Relaxed surfaces of Zr3Mg2N5 (I4/mmm)

Miller indices refer to the conventional cell with roughly a = 3.2 Å, c = 22.3 Å. A slab's termination, or an adsorbate's site, needn't be the most stable one. Unless it was free, the lattice is the bulk crystal's, which may come from another functional.

A (001) slab with H added as an adsorbate (HMg8N20Zr12), relaxed in r2SCAN with the first 24 atoms held:
41
Lattice="6.4024 0 0 0 6.4024 0 0 0 23.957" pbc="T T F"
N 0 0 6.271
N 3.201 0 6.271
N 0 3.201 6.271
N 3.201 3.201 6.271
Zr 1.601 1.601 6.445
Zr 4.802 1.601 6.445
Zr 1.601 4.802 6.445
Zr 4.802 4.802 6.445
Mg 0 0 8.54
Mg 3.201 0 8.54
N 1.601 1.601 8.479
N 4.802 1.601 8.479
Mg 0 3.201 8.54
Mg 3.201 3.201 8.54
N 1.601 4.802 8.479
N 4.802 4.802 8.479
N 0 0 10.729
N 3.201 0 10.729
Zr 1.601 1.601 10.729
Zr 4.802 1.601 10.729
N 0 3.201 10.729
N 3.201 3.201 10.729
Zr 1.601 4.802 10.729
Zr 4.802 4.802 10.729
N 1.601 1.601 12.947
N 4.802 1.601 12.923
Mg 0.047 3.249 12.917
Mg 3.154 3.249 12.917
N 1.601 4.802 12.862
N 4.802 4.802 12.947
Mg 0.047 6.355 12.917
Mg 3.154 6.355 12.917
Zr 1.601 1.601 14.995
Zr 4.802 1.601 14.952
Zr 4.802 4.802 14.995
N 3.205 0.004 15.126
N 6.398 0.004 15.126
N 3.205 3.197 15.126
N 6.398 3.197 15.126
Zr 1.601 4.802 15.278
H 1.601 4.802 17.21

A (001) slab with H added as an adsorbate (HMg8N20Zr12), relaxed in r2SCAN with the first 24 atoms held:
41
Lattice="6.4024 0 0 0 6.4024 0 0 0 23.957" pbc="T T F"
N 0 0 6.271
N 3.201 0 6.271
N 0 3.201 6.271
N 3.201 3.201 6.271
Zr 1.601 1.601 6.445
Zr 4.802 1.601 6.445
Zr 1.601 4.802 6.445
Zr 4.802 4.802 6.445
Mg 0 0 8.54
Mg 3.201 0 8.54
N 1.601 1.601 8.479
N 4.802 1.601 8.479
Mg 0 3.201 8.54
Mg 3.201 3.201 8.54
N 1.601 4.802 8.479
N 4.802 4.802 8.479
N 0 0 10.729
N 3.201 0 10.729
Zr 1.601 1.601 10.729
Zr 4.802 1.601 10.729
N 0 3.201 10.729
N 3.201 3.201 10.729
Zr 1.601 4.802 10.729
Zr 4.802 4.802 10.729
Mg 0.035 0 12.89
Mg 3.167 0 12.89
N 4.802 1.637 12.894
Mg 0.043 3.201 12.92
Mg 3.158 3.201 12.92
N 4.802 4.765 12.894
N 1.601 1.585 12.962
N 1.601 4.818 12.962
Zr 4.802 1.578 14.935
Zr 4.802 4.824 14.935
N 3.306 0 14.995
N 6.298 0 14.995
Zr 1.601 1.562 15.116
Zr 1.601 4.84 15.116
N 0.021 3.201 15.173
N 3.18 3.201 15.173
H 1.601 0 16.635

A (001) slab with H added as an adsorbate (HMg8N20Zr12), relaxed in r2SCAN with the first 24 atoms held:
41
Lattice="6.4024 0 0 0 6.4024 0 0 0 23.957" pbc="T T F"
N 0 0 6.271
N 3.201 0 6.271
N 0 3.201 6.271
N 3.201 3.201 6.271
Zr 1.601 1.601 6.445
Zr 4.802 1.601 6.445
Zr 1.601 4.802 6.445
Zr 4.802 4.802 6.445
Mg 0 0 8.54
Mg 3.201 0 8.54
N 1.601 1.601 8.479
N 4.802 1.601 8.479
Mg 0 3.201 8.54
Mg 3.201 3.201 8.54
N 1.601 4.802 8.479
N 4.802 4.802 8.479
N 0 0 10.729
N 3.201 0 10.729
Zr 1.601 1.601 10.729
Zr 4.802 1.601 10.729
N 0 3.201 10.729
N 3.201 3.201 10.729
Zr 1.601 4.802 10.729
Zr 4.802 4.802 10.729
Mg 0 0 12.87
Mg 3.201 0 12.932
Mg 0 3.201 12.932
Mg 3.201 3.201 12.899
N 1.583 1.584 13.019
N 4.819 1.584 13.019
N 1.584 4.819 13.018
N 4.818 4.819 13.018
Zr 1.642 1.642 15.032
Zr 4.76 1.642 15.032
Zr 1.642 4.76 15.031
Zr 4.76 4.76 15.031
N 3.201 0 15.238
N 0 3.201 15.239
N 3.201 3.201 15.185
N 0 0 15.45
H 0 0 16.481
